Relaxed surfaces of Sc2Ti3Si4 (Pnma)

Miller indices refer to the conventional cell with roughly a = 6.7 Å, b = 13.0 Å, c = 6.8 Å. A slab's termination, or an adsorbate's site, needn't be the most stable one. Unless it was free, the lattice is the bulk crystal's, which may come from another functional.

A (101) slab (24 Sc, 48 Si and 36 Ti atoms, net moment 15.5 μB), relaxed in r2SCAN:
108
Lattice="9.5477 0 0 0 13.0023 0 0 0 29.9772" pbc="T T F"
Si 8.711 9.752 7.508
Si 5.024 9.752 8.496
Si 2.644 9.752 8.622
Sc 0.748 7.761 8.7
Ti 7.054 8.285 8.698
Ti 7.054 11.219 8.698
Sc 0.748 11.743 8.7
Sc 5.395 1.186 8.897
Sc 5.395 5.315 8.897
Si 2.767 0.64 9.249
Si 2.767 5.861 9.249
Si 8.032 0.546 9.367
Si 8.032 5.955 9.367
Ti 3.056 3.251 9.456
Ti 7.967 3.251 9.549
Si 8.791 9.752 9.924
Ti 3.913 8.09 10.126
Ti 3.913 11.414 10.126
Ti 0.638 1.654 10.269
Ti 0.638 4.847 10.269
Si 5.496 3.251 10.548
Si 6.144 7.046 10.826
Si 6.144 12.458 10.826
Ti 1.609 9.752 11.03
Ti 6.335 9.752 10.957
Si 1.741 7.008 11.192
Si 1.741 12.495 11.192
Sc 8.703 7.7 11.733
Sc 8.703 11.804 11.733
Sc 3.889 1.259 11.807
Ti 7.183 1.635 11.793
Ti 7.183 4.866 11.793
Sc 3.889 5.242 11.807
Si 1.999 3.251 11.87
Si 9.111 3.251 11.932
Si 4.015 9.752 12.148
Si 5.537 3.251 12.999
Si 0.398 9.752 13.323
Sc 5.649 7.762 13.413
Ti 2.357 8.163 13.372
Si 7.541 9.752 13.352
Ti 2.357 11.34 13.372
Sc 5.649 11.742 13.413
Sc 0.823 1.254 13.483
Sc 0.823 5.247 13.483
Si 7.788 0.529 14.039
Si 7.788 5.972 14.039
Ti 7.93 3.251 14.213
Ti 3.229 3.251 14.267
Si 3.378 0.52 14.383
Si 3.378 5.981 14.383
Si 4.067 9.752 14.611
Ti 5.59 1.645 14.948
Ti 5.59 4.856 14.948
Ti 8.842 8.146 15.029
Ti 8.842 11.357 15.029
Si 0.818 3.251 15.366
Si 1.506 7.021 15.595
Si 1.506 12.482 15.595
Ti 1.655 9.752 15.711
Ti 6.503 9.752 15.765
Si 6.644 7.031 15.938
Si 6.644 12.473 15.938
Sc 4.062 7.755 16.495
Sc 4.062 11.749 16.495
Sc 8.783 1.261 16.564
Ti 2.528 1.662 16.605
Si 6.891 3.251 16.625
Ti 2.528 4.839 16.605
Sc 8.783 5.241 16.564
Si 4.487 3.251 16.654
Si 8.895 9.752 16.979
Si 0.87 3.251 17.83
Si 5.321 9.752 18.045
Si 2.885 9.752 18.107
Sc 5.729 1.199 18.244
Sc 5.729 5.302 18.244
Sc 0.996 7.76 18.17
Ti 7.249 8.136 18.185
Ti 7.249 11.368 18.185
Sc 0.996 11.743 18.17
Si 3.143 0.507 18.786
Si 3.143 5.994 18.786
Ti 3.275 3.251 18.947
Ti 8.097 3.251 19.02
Si 8.288 0.545 19.151
Si 8.288 5.957 19.151
Si 8.936 9.752 19.429
Ti 4.246 8.155 19.708
Ti 4.246 11.348 19.708
Ti 0.971 1.588 19.851
Ti 0.971 4.913 19.851
Si 5.642 3.251 20.054
Ti 6.465 9.752 20.429
Ti 1.829 9.752 20.521
Si 6.4 7.047 20.61
Si 6.4 12.457 20.61
Si 2.118 7.141 20.728
Si 2.118 12.362 20.728
Sc 9.038 7.687 21.081
Sc 9.038 11.817 21.081
Sc 4.136 1.259 21.277
Ti 7.378 1.784 21.279
Ti 7.378 4.718 21.279
Sc 4.136 5.242 21.277
Si 2.24 3.251 21.355
Si 9.408 3.251 21.482
Si 5.721 3.251 22.469

A (120) slab (24 Sc, 48 Si and 36 Ti atoms, net moment 22.9 μB), relaxed in r2SCAN:
108
Lattice="6.829 0 0 0 18.632 0 0 0 28.5202" pbc="T T F"
Si 2.59 18.461 7.339
Ti 1.35 1.936 7.797
Si 3.088 3.668 7.818
Ti 2.293 15.91 7.829
Ti 0.118 18.004 8.106
Si 1.04 8.408 8.246
Sc 1.257 5.558 8.292
Sc 5.624 14.906 8.294
Si 3.22 13.632 8.413
Si 4.368 17.373 8.501
Si 6.483 12.088 8.572
Sc 4.575 1.558 8.688
Sc 2.115 10.85 8.775
Ti 3.494 7.904 8.87
Si 6.616 3.459 9.233
Ti 4.607 5.04 9.227
Si 6.042 7.178 9.229
Ti 5.742 9.727 9.161
Si 0.789 16.173 9.796
Ti 2.233 18.291 9.936
Si 0.241 1.234 10.045
Ti 1.202 13.623 9.983
Ti 3.385 15.599 10.342
Sc 4.582 12.585 10.525
Sc 2.246 3.231 10.565
Si 2.542 6.084 10.559
Si 3.69 9.778 10.732
Si 0.236 11.294 10.772
Si 5.92 14.962 11.017
Sc 5.629 17.771 10.999
Ti 6.783 5.444 11.137
Sc 1.184 8.431 11.056
Ti 4.656 7.42 11.425
Si 3.669 1.127 11.546
Ti 5.616 2.778 11.548
Si 4.233 4.87 11.765
Si 2.606 13.79 12.109
Ti 1.199 15.871 12.327
Si 3.168 17.488 12.32
Ti 2.241 11.226 12.359
Ti 0.046 13.195 12.712
Sc 1.187 0.855 12.847
Sc 5.632 10.195 12.824
Si 0.896 3.697 12.891
Si 6.579 7.348 13.113
Si 3.182 8.869 13.053
Si 4.323 12.568 13.319
Sc 2.229 6.045 13.38
Sc 4.591 15.39 13.366
Ti 3.46 3.067 13.509
Ti 4.619 0.369 13.88
Ti 5.624 5.008 13.86
Si 6.59 17.389 13.864
Si 6.02 2.463 14.083
Si 0.809 11.39 14.437
Ti 2.21 13.484 14.64
Ti 1.205 8.845 14.66
Si 0.239 15.096 14.656
Ti 3.369 10.786 15.011
Sc 4.6 7.808 15.14
Si 2.506 1.284 15.202
Sc 2.238 17.095 15.155
Si 0.25 6.505 15.407
Si 3.647 4.984 15.467
Si 5.933 10.156 15.629
Sc 1.197 3.658 15.696
Sc 5.642 12.998 15.674
Ti 6.783 0.658 15.809
Ti 4.588 2.627 16.161
Si 3.661 14.997 16.2
Ti 5.63 16.614 16.193
Si 4.223 0.062 16.411
Si 2.596 8.983 16.756
Ti 1.213 11.075 16.972
Si 3.16 12.726 16.975
Ti 2.173 6.433 17.096
Ti 0.046 8.408 17.384
Sc 5.645 5.422 17.464
Sc 1.2 14.714 17.521
Si 0.909 17.523 17.503
Si 6.593 2.559 17.749
Si 3.139 4.075 17.788
Sc 2.247 1.268 17.995
Si 4.287 7.769 17.961
Sc 4.583 10.622 17.956
Ti 3.444 16.886 18.179
Ti 5.627 0.23 18.537
Si 6.588 12.619 18.475
Ti 4.596 14.193 18.584
Si 6.04 16.311 18.724
Si 0.787 6.674 19.291
Ti 2.222 8.812 19.293
Si 0.213 10.394 19.287
Ti 1.087 4.126 19.359
Sc 4.714 3.003 19.746
Ti 3.335 5.949 19.65
Sc 2.254 12.294 19.833
Si 0.346 1.765 19.948
Si 2.461 15.112 20.02
Si 3.609 0.22 20.107
Sc 5.572 8.295 20.228
Sc 1.205 17.578 20.227
Si 5.789 5.444 20.274
Ti 6.711 14.481 20.414
Si 3.741 10.185 20.702
Ti 5.479 11.917 20.723
Ti 4.536 16.575 20.691
Si 4.239 14.024 21.181

A (021) slab (24 Sc, 48 Si and 36 Ti atoms, net moment 23.1 μB), relaxed in r2SCAN:
108
Lattice="6.6726 0 0 0 18.8574 0 0 0 27.9305" pbc="T T F"
Si 1.313 3.624 7.502
Si 3.558 13.193 7.465
Si 2.19 18.459 7.499
Sc 3.224 15.92 7.592
Ti 1.069 6.253 7.843
Ti 2.449 10.99 7.811
Si 4.544 9.413 7.944
Sc 0.121 1.269 8.105
Ti 1.099 13.603 8.129
Ti 5.633 4.304 8.226
Si 2.365 8.437 8.268
Sc 0.026 16.701 8.281
Ti 5.47 11.727 8.406
Si 3.085 4.792 8.521
Ti 4.443 6.917 8.539
Si 4.419 18.21 8.462
Si 5.295 14.35 8.626
Sc 3.315 1.991 8.741
Sc 0.051 8.942 9.724
Si 1.079 11.609 9.846
Si 6.431 6.134 9.936
Si 1.945 15.477 9.867
Ti 1.115 3.996 10.106
Ti 2.24 18.126 10.059
Si 5.554 2.538 10.246
Sc 3.327 13.156 10.341
Ti 2.261 6.681 10.363
Ti 4.422 16.194 10.449
Sc 3.358 9.721 10.538
Si 1.072 1.46 10.697
Ti 5.549 18.842 10.728
Ti 4.399 4.749 10.757
Si 5.571 11.237 10.962
Sc 6.621 13.899 11.049
Si 0.247 16.736 11.017
Si 4.718 7.39 11.095
Sc 3.298 2.018 12.166
Si 1.368 8.525 12.153
Si 3.579 18.051 12.206
Si 2.243 4.681 12.259
Ti 1.089 11.151 12.424
Ti 2.243 15.921 12.446
Si 4.421 14.448 12.56
Sc 0.02 6.202 12.733
Ti 5.586 9.238 12.819
Ti 1.078 18.579 12.765
Sc 6.632 2.761 12.903
Si 2.236 13.368 12.978
Ti 4.421 11.904 13.148
Ti 5.554 16.656 13.129
Si 4.415 4.304 13.327
Si 5.288 0.423 13.394
Sc 3.36 6.958 13.431
Si 3.08 9.771 13.355
Si 1.952 1.587 14.536
Sc 0.023 13.909 14.499
Si 6.416 11.096 14.576
Si 1.078 16.563 14.603
Ti 2.218 4.211 14.801
Ti 1.084 8.963 14.783
Si 5.572 7.499 14.952
Sc 3.296 18.106 15.027
Ti 2.25 11.629 15.111
Ti 4.414 2.287 15.165
Sc 3.356 14.665 15.198
Si 1.085 6.419 15.37
Ti 5.579 4.945 15.484
Ti 4.425 9.716 15.506
Si 0.243 2.816 15.724
Si 5.579 16.186 15.672
Si 4.705 12.342 15.777
Sc 6.634 18.849 15.764
Si 1.381 13.477 16.836
Si 3.583 4.13 16.914
Sc 3.285 6.967 16.882
Si 2.235 9.63 16.969
Si 4.408 0.55 17.233
Ti 2.212 2.025 17.203
Ti 1.063 16.118 17.174
Sc 0.021 11.146 17.392
Ti 1.085 4.673 17.482
Sc 6.663 7.711 17.589
Ti 5.597 14.186 17.567
Si 2.217 18.329 17.685
Ti 4.451 16.871 17.824
Ti 5.576 2.741 17.872
Si 3.095 14.733 17.995
Si 5.281 5.39 18.063
Si 4.415 9.258 18.085
Sc 3.387 11.925 18.207
Sc 6.652 0.018 19.19
Si 1.959 6.517 19.304
Ti 1.107 13.95 19.392
Si 6.421 16.075 19.409
Si 1.083 2.657 19.469
Ti 2.134 9.14 19.525
Sc 3.363 4.166 19.65
Si 5.701 12.43 19.663
Ti 2.297 16.563 19.705
Sc 3.457 0.74 19.825
Ti 4.435 7.264 19.802
Si 1.208 11.454 19.987
Ti 5.785 9.877 20.12
Ti 4.406 14.614 20.087
Sc 6.561 4.947 20.338
Si 5.526 2.408 20.431
Si 4.649 17.243 20.429
Si 0.222 7.674 20.466

A (031) slab (24 Sc, 48 Si and 36 Ti atoms, net moment 27.2 μB), relaxed in r2SCAN:
108
Lattice="6.6726 0 0 0 24.2648 0 0 0 25.4699" pbc="T T F"
Ti 1.027 4.297 7.534
Ti 2.309 16.43 7.534
Si 2.284 6.457 7.604
Si 1.052 18.59 7.604
Si 1.275 1.654 7.693
Si 2.061 13.786 7.693
Ti 4.361 5.138 8.074
Ti 5.648 17.27 8.074
Ti 5.589 2.428 8.297
Ti 4.42 14.561 8.297
Si 3.05 3.004 8.474
Si 1.12 9.847 8.516
Si 0.286 15.136 8.474
Si 2.216 21.98 8.516
Sc 3.206 11.559 8.733
Sc 0.13 23.691 8.733
Sc 0.071 7.237 9
Sc 3.266 19.37 9
Sc 3.303 0.266 9.219
Sc 0.033 12.398 9.219
Sc 3.299 8.144 9.496
Si 5.601 9.736 9.477
Sc 0.038 20.276 9.496
Si 4.407 21.868 9.477
Si 6.389 4.547 9.611
Si 3.62 16.679 9.611
Ti 2.238 5.168 9.988
Ti 1.098 17.3 9.988
Ti 1.095 2.484 10.182
Ti 2.242 14.617 10.182
Si 4.686 6.003 10.516
Si 5.322 18.136 10.516
Si 5.546 1.069 10.592
Si 4.463 13.201 10.592
Ti 4.38 3.328 10.684
Ti 5.629 15.46 10.684
Ti 1.077 9.977 11.082
Ti 2.259 22.109 11.082
Si 1.093 0.103 11.23
Si 2.243 12.236 11.23
Si 1.369 7.33 11.39
Si 1.967 19.462 11.39
Ti 4.465 10.801 11.581
Ti 5.544 22.933 11.581
Ti 5.579 8.158 11.839
Ti 4.43 20.29 11.839
Si 2.233 3.559 12.186
Si 1.103 15.691 12.186
Sc 0.011 5.156 12.327
Si 3.076 8.795 12.258
Sc 3.325 17.289 12.327
Si 0.26 20.927 12.258
Sc 3.32 0.928 12.566
Sc 0.017 13.06 12.566
Sc 3.353 6.04 12.904
Sc 6.656 18.172 12.904
Sc 6.661 1.811 13.143
Sc 3.347 13.943 13.143
Si 6.412 10.305 13.212
Si 3.596 22.437 13.212
Si 4.439 3.409 13.283
Si 5.569 15.541 13.283
Ti 2.243 10.942 13.631
Ti 1.094 23.074 13.631
Ti 1.128 8.299 13.889
Ti 2.208 20.431 13.889
Si 4.705 11.77 14.08
Si 5.304 23.902 14.08
Si 5.58 6.864 14.24
Si 4.429 18.996 14.24
Ti 4.413 9.123 14.388
Ti 5.596 21.256 14.388
Ti 2.293 3.64 14.786
Ti 1.044 15.772 14.786
Si 1.127 5.898 14.878
Si 2.209 18.031 14.878
Si 1.986 0.964 14.953
Si 1.35 13.096 14.953
Ti 5.578 4.483 15.288
Ti 4.431 16.615 15.288
Ti 4.434 1.8 15.482
Ti 5.574 13.932 15.482
Si 0.284 2.421 15.859
Si 3.053 14.553 15.859
Si 2.265 9.364 15.993
Sc 6.635 10.956 15.974
Si 1.071 21.496 15.993
Sc 3.374 23.088 15.974
Sc 3.369 6.702 16.251
Sc 6.64 18.834 16.251
Sc 3.407 11.862 16.47
Sc 6.602 23.995 16.47
Sc 6.543 7.541 16.737
Sc 3.466 19.673 16.737
Si 3.623 3.963 16.996
Si 4.457 9.252 16.954
Si 6.386 16.096 16.996
Si 5.552 21.385 16.954
Ti 1.083 4.539 17.173
Ti 2.253 16.671 17.173
Ti 2.311 1.83 17.396
Ti 1.025 13.962 17.396
Si 5.397 5.314 17.776
Si 4.612 17.446 17.776
Si 4.388 0.51 17.866
Ti 5.646 2.67 17.935
Si 5.62 12.642 17.866
Ti 4.363 14.803 17.935
